Relaxed surfaces of La2Re3O9 (P-3c1)

Miller indices refer to the conventional cell with roughly a = 5.6 Å, c = 13.5 Å. A slab's termination, or an adsorbate's site, needn't be the most stable one. Unless it was free, the lattice is the bulk crystal's, which may come from another functional.

A (10-12) slab (12 La, 54 O and 18 Re atoms), relaxed in r2SCAN with the first 30 atoms held:
84
Lattice="5.5964 0 0 0 16.5704 0 0 0 27.4326" pbc="T T F"
O 2.509 8.175 11.751
O 0.289 16.46 11.751
O 1.512 2.474 12.181
O 1.286 10.759 12.181
Re 2.798 6.35 12.426
Re 0 14.635 12.426
O 4.448 2.105 12.692
O 3.946 10.391 12.692
O 3.162 4.428 12.933
O 5.233 12.713 12.933
La 0 4.549 13.119
La 2.798 12.834 13.119
O 4.342 6.904 13.513
O 4.053 15.189 13.513
Re 2.798 2.615 13.716
Re 0 10.9 13.716
O 1.544 6.611 13.919
O 1.255 14.896 13.919
La 0 0.681 14.314
La 2.798 8.966 14.314
O 2.434 0.802 14.499
O 0.364 9.087 14.499
O 1.148 3.124 14.74
O 1.65 11.409 14.74
Re 0 7.165 15.006
Re 2.798 15.45 15.006
O 4.085 2.756 15.251
O 4.31 11.041 15.251
O 5.307 5.34 15.682
O 3.087 13.625 15.682
O 0.658 8.061 7.389
O 3.121 2.22 7.782
La 2.924 7.063 8.104
O 3.903 13.605 8.391
O 4.354 5.372 8.508
O 1.572 5.401 8.78
Re 2.704 1.021 8.913
O 1.102 13.226 8.904
Re 0.127 8.254 9.068
La 5.54 15.448 9.281
O 2.325 15.553 9.32
O 0.903 1.191 9.364
O 1.344 9.726 9.711
Re 2.734 13.681 9.702
Re 0.012 6.053 9.751
O 4.139 0.802 10.047
O 4.363 9.449 9.973
La 2.867 3.931 10.229
La 5.561 11.667 10.371
O 3.043 11.862 10.41
O 5.172 3.529 10.566
O 4.353 14.157 10.886
O 4.096 5.986 10.989
Re 5.584 1.712 11.102
Re 2.763 9.925 11.066
O 1.243 5.661 11.331
O 1.555 13.89 11.345
O 4.042 7.91 16.087
O 4.354 16.139 16.102
Re 0.012 3.517 16.331
Re 2.833 11.875 16.366
O 1.5 15.814 16.444
O 1.244 7.643 16.547
O 0.425 1.701 16.867
O 2.554 9.938 17.022
La 0.035 10.133 17.061
La 2.729 1.299 17.204
O 1.457 4.427 17.386
O 1.233 12.351 17.459
Re 2.863 8.119 17.731
O 4.252 12.074 17.722
Re 5.584 15.747 17.681
O 4.694 4.039 18.069
O 3.272 6.247 18.112
La 0.056 6.352 18.151
Re 5.469 13.546 18.365
Re 2.893 4.209 18.52
O 4.495 8.574 18.529
O 4.024 16.399 18.653
O 1.242 16.428 18.925
O 1.693 8.195 19.042
La 2.673 14.737 19.329
O 2.475 3.01 19.651
O 4.938 13.739 20.044

A (10-12) slab (12 La, 54 O and 18 Re atoms), relaxed in r2SCAN with the first 32 atoms held:
84
Lattice="5.5964 0 0 0 16.5704 0 0 0 27.1669" pbc="T T F"
Re 2.798 0.68 11.485
Re 0 8.965 11.485
O 3.946 4.72 11.751
O 4.448 13.005 11.751
O 5.233 7.042 11.992
O 3.162 15.328 11.992
La 2.798 7.163 12.178
La 0 15.449 12.178
O 4.342 1.233 12.572
O 4.053 9.519 12.572
Re 0 5.23 12.775
Re 2.798 13.515 12.775
O 1.544 0.941 12.978
O 1.255 9.226 12.978
La 2.798 3.296 13.372
La 0 11.581 13.372
O 0.364 3.417 13.558
O 2.434 11.702 13.558
O 1.65 5.739 13.799
O 1.148 14.024 13.799
Re 0 1.495 14.065
Re 2.798 9.78 14.065
O 4.31 5.37 14.31
O 4.085 13.656 14.31
O 3.087 7.955 14.74
O 5.307 16.24 14.74
O 4.085 2.254 15.171
O 4.31 10.539 15.171
Re 2.798 6.13 15.416
Re 0 14.415 15.416
O 1.148 1.885 15.682
O 1.65 10.17 15.682
O 5.052 0.869 7.555
O 3.343 9.154 7.555
O 1.076 7.629 8.023
O 1.722 15.913 8.022
La 2.969 1.862 8.424
La 5.426 10.147 8.424
O 1.594 3.993 8.614
O 1.204 12.278 8.614
Re 2.683 8.103 8.821
Re 0.116 16.388 8.821
O 4.241 3.777 8.945
O 4.153 12.062 8.945
La 0.033 5.652 9.219
La 2.766 13.937 9.219
O 3.077 6.295 9.607
O 5.318 14.58 9.607
O 4.023 0.335 9.902
O 4.371 8.621 9.902
Re 2.769 4.36 10.126
Re 0.029 12.645 10.126
O 1.17 0.051 10.464
O 1.629 8.336 10.464
O 2.53 2.522 10.806
O 0.268 10.807 10.806
O 1.245 5.068 11.238
O 1.554 13.353 11.238
O 2.485 4.205 15.928
La 0.039 4.337 15.88
O 0.314 12.491 15.927
La 2.759 12.624 15.881
O 1.17 6.727 16.351
O 1.629 15.015 16.35
Re 2.78 2.392 16.788
Re 0.017 10.677 16.787
O 4.033 6.388 16.929
O 4.363 14.674 16.928
La 5.573 0.372 17.346
La 2.82 8.658 17.346
O 3.163 0.524 17.426
O 5.228 8.812 17.425
O 4.341 3.08 17.892
O 4.056 11.367 17.892
Re 0.121 6.733 17.999
Re 2.676 15.026 17.998
O 1.544 2.908 18.32
O 1.255 11.196 18.318
Re 0.117 4.044 18.676
Re 2.682 12.331 18.676
O 1.64 7.495 18.792
O 1.156 15.784 18.795
O 0.029 5.655 19.597
O 2.771 13.942 19.594

A (0001) slab (8 La, 36 O and 12 Re atoms, net moment 2.3 μB), relaxed in r2SCAN with the first 20 atoms held:
56
Lattice="5.5964 0 0 0 9.6933 0 0 0 29.0794" pbc="T T F"
Re 0 3.231 12.37
Re 2.798 8.078 12.37
O 3.087 0 13.455
O 1.255 2.173 13.455
O 4.053 2.674 13.455
O 0.289 4.847 13.455
O 4.053 7.02 13.455
O 1.255 7.52 13.455
Re 2.798 1.616 14.54
Re 0 6.462 14.54
La 0 3.231 15.595
La 2.798 8.078 15.595
O 1.65 0.533 15.802
O 4.31 1.163 15.802
O 2.434 3.151 15.802
O 4.448 5.379 15.802
O 1.512 6.009 15.802
O 5.233 7.998 15.802
Re 0 0 16.814
Re 2.798 4.847 16.814
O 0.201 4.754 7.354
Re 0.73 6.095 8.399
O 2.942 3.643 8.782
La 5.383 2.991 8.914
La 2.905 8.475 9.039
O 4.16 0.724 9.075
O 1.325 1.11 9.15
O 0.46 7.916 9.07
O 3.948 6.257 9.196
Re 2.451 5.203 9.654
Re 0.082 9.678 10.148
O 1.398 3.903 10.918
O 4.381 4.089 11.042
La 2.777 1.904 11.122
O 4.32 8.507 11.123
O 1.784 9.247 11.124
O 5.285 1.625 11.187
O 2.3 6.529 11.169
La 5.39 6.288 11.392
O 4.129 3.606 17.745
La 2.776 1.597 17.794
O 3.183 6.565 17.819
O 3.878 9.183 17.767
O 0.29 1.657 17.932
O 1.204 4.24 17.893
O 1.329 8.588 17.864
La 0.047 6.472 18.121
Re 5.549 3.283 19.181
Re 2.846 7.982 19.21
O 5.121 4.844 19.87
O 1.628 6.979 19.945
O 4.441 7.72 19.861
O 4.322 2.242 20.288
O 1.342 2.685 20.37
O 2.537 9.48 20.431
Re 2.72 1.557 20.73

A (01-11) slab (12 La, 54 O and 18 Re atoms), relaxed in r2SCAN with the first 32 atoms held:
84
Lattice="5.5964 0 0 -2.7982 14.2866 0 0 0 29.1342" pbc="T T F"
La 0 7.367 12.191
O 2.434 7.588 12.196
O 1.148 0.511 12.379
Re 2.798 1.644 12.537
O 4.448 2.777 12.695
O 0.364 9.987 12.878
La 2.798 10.208 12.883
O 1.512 2.991 13.287
Re 0 4.332 13.285
O 4.053 5.542 13.441
O 2.509 12.77 13.677
O 1.255 5.712 13.912
Re 2.798 6.922 14.069
O -1.286 8.263 14.066
La 0 1.046 14.47
O 3.162 1.267 14.475
O 1.65 8.477 14.659
Re 0 9.61 14.817
O -1.65 10.743 14.974
O -0.364 3.665 15.158
La 2.798 3.887 15.163
O 1.286 10.956 15.567
Re 2.798 12.298 15.565
O -1.255 13.507 15.721
O 3.087 6.449 15.956
O 1.544 13.677 16.192
Re 2.798 0.6 16.348
O 1.286 1.942 16.346
La 2.798 9.011 16.75
O -0.364 9.233 16.755
O 3.946 2.156 16.938
Re 0 3.288 17.096
O 3.371 2.939 6.815
O 0.884 14.157 7.522
Re 4.316 1.536 7.599
O 0.43 1.78 8.087
O 3.189 8.58 8.396
La -0.219 8.865 8.532
O 1.413 4.242 8.62
Re 2.933 2.899 8.827
O -0.232 11.125 9.103
O 4.357 4.046 9.338
Re 0.229 5.256 9.548
O 1.505 6.639 9.64
La -0.085 13.433 9.636
O -1.083 6.842 10.015
O -2.34 13.979 9.965
Re 2.814 7.941 10.182
O 1.203 9.131 10.459
La -0.006 2.002 10.599
O 2.389 2.293 10.633
O -1.467 9.285 10.953
Re 0.026 10.67 11.037
O 1.551 11.878 11.158
O 0.285 4.982 11.435
O 4.022 0.298 11.644
O -1.268 12.02 11.624
Re 2.806 13.255 11.753
O 1.646 4.402 17.179
La -0.018 11.775 17.45
O 3.121 11.656 17.48
O 4.332 4.657 17.888
Re 2.731 5.944 17.856
O 1.167 7.099 17.989
O 2.706 0.089 18.255
O 3.958 7.332 18.466
Re -0.072 8.473 18.592
O 1.475 9.813 18.661
O 0.466 2.944 19.044
La 2.815 2.869 19.026
O -1.195 10.073 19.178
Re 2.726 11.181 19.497
O 2.275 5.17 19.657
O 0.959 12.175 19.717
La -0.007 5.557 19.814
Re -0.272 13.759 20.048
O -1.652 12.536 20.263
O 1.452 1.067 20.476
Re -0.272 1.85 20.53
O 0.137 7.928 20.51
O 4.098 0.593 20.776
O 4.481 3.469 20.856
La 0.178 10.164 21.129
O 2.378 10.453 21.261

A (01-12) slab (12 La, 54 O and 18 Re atoms), relaxed in r2SCAN with the first 28 atoms held:
84
Lattice="5.5964 0 0 0 16.5704 0 0 0 25.8761" pbc="T T F"
O 4.085 1.334 11.751
O 4.31 9.619 11.751
O 4.448 3.968 11.942
O 4.053 6.831 11.899
O 3.946 12.253 11.942
O 4.342 15.117 11.899
Re 0 0.045 12.122
Re 2.798 2.835 12.102
Re 0 5.625 12.081
Re 2.798 8.33 12.122
Re 0 11.12 12.102
Re 2.798 13.91 12.081
O 1.148 1.703 12.262
O 1.255 7.124 12.305
O 1.65 9.988 12.262
O 1.544 15.409 12.305
O 1.512 4.336 12.453
O 1.286 12.622 12.453
La 2.798 5.714 14.009
La 0 13.999 14.009
O 5.307 0.11 14.067
La 0 2.792 14.125
O 3.162 3.006 14.069
O 5.233 5.5 14.065
O 3.087 8.395 14.067
La 2.798 11.077 14.125
O 5.233 11.291 14.069
O 3.162 13.785 14.065
O 1.311 4.121 8.016
O 1.335 6.94 8.017
O 1.489 12.407 8.016
O 1.465 15.225 8.016
O 1.415 1.388 8.098
O 1.384 9.673 8.098
O 4.191 4.15 8.248
Re 5.589 5.541 8.248
O 4.205 12.435 8.25
Re 2.807 13.826 8.249
Re 2.741 2.862 8.26
O 4.201 6.951 8.265
Re 2.734 8.213 8.267
Re 0.059 11.148 8.26
O 4.195 15.236 8.266
Re 0.066 16.498 8.267
O 4.198 1.399 8.545
O 4.198 9.685 8.545
La 5.562 2.822 9.98
La 5.556 8.24 10.014
La 2.833 11.107 9.98
La 2.84 16.525 10.014
O 2.421 2.657 10.144
O 0.279 5.57 10.124
O 0.377 10.941 10.144
O 2.517 13.856 10.125
O 0.397 0.236 10.151
O 2.401 8.521 10.151
O 1.267 4.157 15.822
O 1.531 12.442 15.822
O 1.563 1.337 15.882
O 1.674 6.759 15.859
O 1.236 9.622 15.881
O 1.125 15.045 15.859
Re 5.567 0.142 16.052
Re 2.809 2.874 16.089
Re 5.571 5.688 16.073
Re 2.827 8.427 16.052
Re 5.586 11.159 16.089
Re 2.823 13.973 16.073
O 4.359 1.677 16.247
O 3.907 4.57 16.194
O 4.036 9.962 16.247
O 4.488 12.855 16.194
O 4.36 7.215 16.323
O 4.035 15.5 16.323
La 2.613 0.358 17.815
La 0.185 8.643 17.815
La 2.559 5.54 17.904
La 0.239 13.826 17.904
O 2.569 2.89 18.025
O 0.31 5.967 18.048
O 2.448 8.085 18.037
O 0.229 11.174 18.025
O 2.488 14.252 18.048
O 0.35 16.37 18.037
